Relaxed structures from a DFT study of the aqueous equilibrium [Ga(C2H3O2)(H2O)5]²⁺ ⇌ [Ga(C2H3O2)(OH)(H2O)4]⁺ + H⁺; ligand, in any protonation state: acetate

They can include metastable forms and fragments. Learned potentials proposed many of the starting structures.

A dissolved species (2 C, 1 Ga, 13 H and 7 O atoms, charge +2, singlet), relaxed in B3LYP-D4 in a continuum of water:
23
pbc="F F F"
Ga 0.625 -0.337 -0.475
O -0.734 -0.04 0.864
C -1.71 0.813 0.859
C -2.547 0.838 2.108
O -1.956 1.571 -0.102
H -1.909 1.128 2.958
H -2.926 -0.174 2.314
H -3.381 1.543 2.01
O -0.207 0.877 -1.799
O 2.135 -0.779 -1.74
O 1.837 1.14 0.218
O 1.471 -1.647 0.794
O -0.342 -1.907 -1.31
H 0.365 1.568 -2.176
H -0.959 1.324 -1.268
H 2.709 -0.038 -2.001
H 1.886 -1.244 -2.558
H 1.433 2.026 0.25
H 2.215 0.981 1.102
H 2.428 -1.804 0.705
H 1.29 -1.517 1.741
H -1.157 -1.692 -1.797
H -0.568 -2.628 -0.696

A dissolved species (2 C, 1 Ga, 11 H and 6 O atoms, charge +2, singlet), relaxed in B3LYP-D4 in a continuum of water:
20
pbc="F F F"
Ga -0.22 -0.161 -0.515
O 1.349 0.036 0.734
C 0.627 0.704 1.556
C 1.165 1.204 2.849
O -0.585 0.882 1.2
H 0.571 2.05 3.216
H 2.223 1.476 2.743
H 1.095 0.38 3.579
O 0.616 -1.207 -1.977
O -2.041 0.031 -1.266
O -0.752 -1.899 0.363
O 0.292 1.525 -1.492
H -2.772 0.061 -0.621
H -0.139 1.682 -2.351
H 0.3 -2.115 -2.133
H -1.369 -2.471 -0.127
H -2.303 -0.601 -1.961
H 0.723 -0.78 -2.846
H 1.246 1.67 -1.624
H -0.025 -2.468 0.672

A dissolved species (2 C, 1 Ga, 13 H and 7 O atoms, charge +2, singlet), relaxed in B3LYP-D4 in a continuum of water:
23
pbc="F F F"
Ga 0.297 -0.678 -0.07
O -0.977 0.739 0.219
C -0.766 1.974 0.551
C -1.99 2.845 0.594
O 0.367 2.432 0.809
H -2.77 2.36 1.2
H -1.755 3.838 0.996
H -2.386 2.945 -0.43
O 1.839 0.385 0.57
O 1.468 -2.288 -0.449
O -1.257 -1.806 -0.667
O 0.033 -1.395 1.8
O 0.614 -0.107 -1.997
H 2.603 0.44 -0.03
H 1.446 1.323 0.691
H 2.165 -2.17 -1.119
H 1.89 -2.708 0.322
H -1.064 -2.558 -1.254
H -2.006 -1.324 -1.059
H -0.484 -2.216 1.882
H 0.835 -1.512 2.34
H 0.398 -0.758 -2.688
H 1.5 0.238 -2.209

A dissolved species (2 C, 1 Ga, 13 H and 7 O atoms, charge +2, singlet), relaxed in B3LYP-D4 in a continuum of water:
23
pbc="F F F"
Ga 0.168 -0.714 -0.117
O -0.519 1.063 -0.407
C -0.792 1.986 0.462
C -1.223 3.305 -0.116
O -0.717 1.811 1.696
H -2.131 3.153 -0.72
H -1.418 4.038 0.676
H -0.439 3.678 -0.793
O -0.083 -0.633 1.846
O 0.38 -0.863 -2.106
O 2.078 -0.034 0.034
O 0.911 -2.599 -0.003
O -1.67 -1.535 -0.311
H -0.313 0.352 2.015
H 0.683 -0.876 2.393
H 1.03 -1.506 -2.44
H 0.524 -0.031 -2.59
H 2.523 -0.188 0.887
H 2.697 -0.327 -0.658
H 0.337 -3.262 0.42
H 1.788 -2.687 0.412
H -1.798 -2.146 -1.058
H -2.016 -1.985 0.48

A dissolved species with 12 outer waters (2 C, 1 Ga, 37 H and 19 O atoms, charge +2, singlet), relaxed in B3LYP-D4 in a continuum of water:
59
pbc="F F F"
Ga -0.846 -0.351 -0.121
O -2.069 -0.366 1.459
C -2.735 0.617 1.979
C -3.393 0.326 3.303
O -2.83 1.742 1.45
H -2.606 0.197 4.064
H -3.952 -0.62 3.246
H -4.058 1.144 3.603
O -1.641 1.344 -0.807
O 0.379 -0.334 -1.697
O 0.55 0.553 0.945
O -0.067 -2.128 0.48
O -2.249 -1.336 -1.168
H -1.006 2.019 -1.179
H -2.12 1.734 -0.016
H 1.356 -0.219 -1.531
H 0.267 -1.057 -2.373
H 0.752 1.523 0.842
H 0.607 0.317 1.921
H 0.937 -2.155 0.437
H -0.31 -2.367 1.415
H -2.363 -0.978 -2.098
H -2.038 -2.296 -1.289
O 1.33 3.056 0.582
H 0.996 3.745 1.176
H 0.918 3.226 -0.302
O -1.157 -3.801 -1.475
H -0.643 -3.562 -0.676
H -1.517 -4.688 -1.324
O 3.735 1.568 0.692
H 2.956 2.16 0.752
H 3.634 0.918 1.423
O -0.108 -2.258 -3.492
H -0.419 -2.993 -2.916
H 0.592 -2.621 -4.054
O 0.854 -0.16 3.455
H 0.36 -1.004 3.497
H 1.798 -0.403 3.315
O 2.998 -0.103 -1.274
H 3.596 -0.062 -2.035
H 3.319 0.573 -0.612
O 3.407 -0.576 2.523
H 4.179 -0.908 3.007
H 3.209 -1.253 1.833
O 0.06 3.144 -1.808
H -0.362 3.992 -2.106
H 0.584 2.822 -2.558
O -0.916 -2.317 2.998
H -1.602 -1.698 2.664
H -1.383 -3.056 3.414
O 2.577 -2.164 0.416
H 2.99 -3.011 0.191
H 2.835 -1.527 -0.299
O -2.354 -0.625 -3.724
H -2.108 0.301 -3.875
H -1.537 -1.14 -3.902
O -1.162 5.467 -2.476
H -0.552 6.213 -2.589
H -1.667 5.436 -3.305

A dissolved species (2 C, 1 Ga, 12 H and 7 O atoms, charge +1, singlet), relaxed in B3LYP-D4 in a continuum of water:
22
pbc="F F F"
Ga 0.235 -0.671 -0.811
O -0.393 0.334 0.746
C -0.134 1.537 1.142
C -0.794 1.945 2.432
O 0.609 2.326 0.52
H -0.542 2.979 2.696
H -1.885 1.838 2.332
H -0.47 1.264 3.234
O -0.883 -2.201 0.055
O 1.252 0.933 -1.522
O 1.826 -1.273 0.395
O -1.445 0.062 -1.792
O 0.764 -1.722 -2.244
H 0.64 -2.666 -2.072
H -2.225 0.208 -1.229
H 2.202 0.772 -1.644
H -1.404 -2.733 -0.571
H 2.145 -0.604 1.025
H -1.744 -0.493 -2.533
H 1.148 1.631 -0.792
H 2.606 -1.57 -0.104
H -1.508 -1.898 0.737

A dissolved species (2 C, 1 Ga, 10 H and 6 O atoms, charge +1, singlet), relaxed in B3LYP-D4 in a continuum of water:
19
pbc="F F F"
Ga 0.446 -0.009 -0.741
O -0.348 1.65 0.222
C -0.773 0.902 1.16
C -1.558 1.43 2.312
O -0.513 -0.344 1.042
H -2.626 1.263 2.094
H -1.388 2.506 2.442
H -1.309 0.877 3.228
O -1.379 -0.388 -1.644
O 2.184 0.141 0.366
O 1.165 0.806 -2.223
O 0.898 -1.971 -1.044
H 0.137 -2.574 -1.119
H 2.277 -0.449 1.134
H 1.536 0.158 -2.839
H -1.933 -1.082 -1.246
H -1.32 -0.593 -2.593
H 3.002 0.052 -0.153
H 1.505 -2.374 -0.399

A dissolved species (2 C, 1 Ga, 12 H and 7 O atoms, charge +1, singlet), relaxed in B3LYP-D4 in a continuum of water:
22
pbc="F F F"
Ga 0.21 -0.307 -1.009
O -0.244 0.089 0.853
C -0.11 1.171 1.548
C -0.583 1.08 2.975
O 0.371 2.231 1.094
H -1.658 0.841 2.982
H -0.06 0.254 3.48
H -0.408 2.021 3.511
O -0.53 -2.19 -0.498
O 0.871 1.58 -1.323
O 2.079 -0.877 -0.287
O -1.703 0.367 -1.471
O 0.596 -0.797 -2.755
H 0.533 -1.752 -2.893
H -2.387 0.18 -0.805
H 1.807 1.628 -1.582
H -1.065 -2.625 -1.185
H 2.53 -1.541 -0.836
H -2.047 0.034 -2.318
H 0.781 2.023 -0.413
H 2.09 -1.221 0.623
H -1.075 -2.189 0.308

A dissolved species (2 C, 1 Ga, 12 H and 7 O atoms, charge +1, singlet), relaxed in B3LYP-D4 in a continuum of water:
22
pbc="F F F"
Ga 0.517 -0.586 0.301
O -0.011 0.611 -1.165
C -0.887 1.555 -1.212
C -1.013 2.265 -2.534
O -1.596 1.891 -0.235
H -1.838 2.986 -2.521
H -1.164 1.527 -3.336
H -0.067 2.789 -2.746
O 0.983 -1.777 1.964
O 1.79 -1.421 -0.759
O 1.819 0.851 1.045
O -1 -1.919 -0.221
O -0.797 0.291 1.551
H 1.081 -2.724 1.765
H -1.484 -0.285 1.926
H -0.654 -2.726 -0.641
H 2.31 -2.072 -0.269
H 2.757 0.629 0.915
H 1.718 1.065 1.988
H -1.588 -2.218 0.494
H 0.382 -1.726 2.728
H -1.26 0.993 0.962

A dissolved species with 12 outer waters (2 C, 1 Ga, 36 H and 19 O atoms, charge +1, singlet), relaxed in B3LYP-D4 in a continuum of water:
58
pbc="F F F"
Ga -0.678 0.451 -0.464
O -1.477 1.042 1.302
C -1.473 2.204 1.867
C -2.201 2.287 3.185
O -0.896 3.202 1.387
H -3.209 1.86 3.084
H -1.658 1.675 3.923
H -2.259 3.322 3.542
O -1.933 -1.198 -0.248
O 0.389 2.142 -0.608
O 0.64 -0.489 0.725
O -2.199 1.482 -1.318
O 0.063 -0.242 -2.075
H -0.15 -1.187 -2.186
H -3.018 0.949 -1.487
H 1.378 2.039 -0.451
H -1.568 -1.976 -0.762
H 1.441 -0.946 0.36
H -1.996 2.013 -2.145
H 0.021 2.729 0.117
H 0.912 0.003 1.559
H -2.01 -1.476 0.697
O 1.404 -4.159 -0.72
H 1.224 -4.58 0.134
H 1.96 -3.371 -0.507
O -0.013 0.976 -4.446
H -0.445 0.383 -5.079
H -0.012 0.481 -3.577
O 2.699 -0.123 -2.285
H 1.694 -0.15 -2.274
H 2.974 -0.218 -3.209
O -1.988 -1.318 2.507
H -1.9 -0.364 2.263
H -2.86 -1.405 2.92
O 3.006 1.85 -0.389
H 3.074 1.165 -1.092
H 3.345 1.426 0.429
O -1.617 2.911 -3.471
H -1.051 2.253 -3.956
H -2.388 3.059 -4.039
O -0.771 -2.984 -1.796
H -0.008 -3.486 -1.401
H -1.273 -3.615 -2.332
O 2.777 -1.835 -0.239
H 3.592 -1.792 0.284
H 2.936 -1.29 -1.052
O 3.984 0.692 2.009
H 4.369 -0.189 1.875
H 4.689 1.21 2.429
O 0.123 -1.348 4.345
H 0.571 -2.207 4.309
H -0.634 -1.429 3.719
O 1.364 0.693 2.952
H 1.084 -0.032 3.558
H 2.337 0.635 2.846
O -4.278 -0.242 -1.428
H -3.613 -0.827 -1.006
H -4.473 -0.655 -2.283

A dissolved species with 12 outer waters (2 C, 1 Ga, 34 H and 18 O atoms, charge +1, singlet), relaxed in B3LYP-D4 in a continuum of water:
55
pbc="F F F"
Ga 0.662 0.8 0.378
O 0.285 2.173 1.912
C 0.013 1.225 2.713
C -0.433 1.467 4.116
O 0.108 0.042 2.24
H -1.536 1.44 4.125
H -0.102 2.451 4.468
H -0.068 0.67 4.776
O -1.291 0.737 -0.033
O 2.591 0.623 1.147
O 1.154 2.05 -0.938
O 1.024 -0.894 -0.564
H 0.349 -1.357 -1.154
H 2.871 -0.327 1.185
H 1.061 1.65 -1.817
H -1.717 -0.161 0.021
H -1.61 1.186 -0.873
H 3.236 1.118 0.568
H 1.604 -1.544 -0.094
O -2.275 -1.759 0.001
H -3.229 -1.842 -0.147
H -1.842 -1.955 -0.872
O -2.066 2.027 -2.191
H -1.615 2.886 -1.995
H -3.034 2.214 -2.251
O -1.243 -3.738 1.663
H -1.626 -3.047 1.071
H -0.963 -4.449 1.067
O -1.092 0.11 -3.875
H -0.26 0.416 -4.267
H -1.41 0.864 -3.319
O 3.817 2.289 -0.53
H 4.315 1.915 -1.273
H 2.873 2.332 -0.84
O 2.711 -2.079 1.127
H 3.409 -2.744 1.036
H 2.107 -2.372 1.866
O -0.732 -1.959 -2.166
H -0.483 -2.787 -2.644
H -0.866 -1.248 -2.846
O 0.847 -2.517 3.002
H 0.562 -1.581 2.925
H 0.125 -3.011 2.543
O -0.051 -4.268 -3.478
H 0.894 -4.475 -3.405
H -0.498 -5.049 -3.115
O 3.126 1.555 3.785
H 2.942 1.229 2.88
H 3.721 0.892 4.165
O -0.498 4.124 -1.387
H 0.155 3.418 -1.128
H -0.826 4.486 -0.551
O -4.764 2.514 -2.378
H -5.247 2.271 -1.572
H -5.183 1.989 -3.079
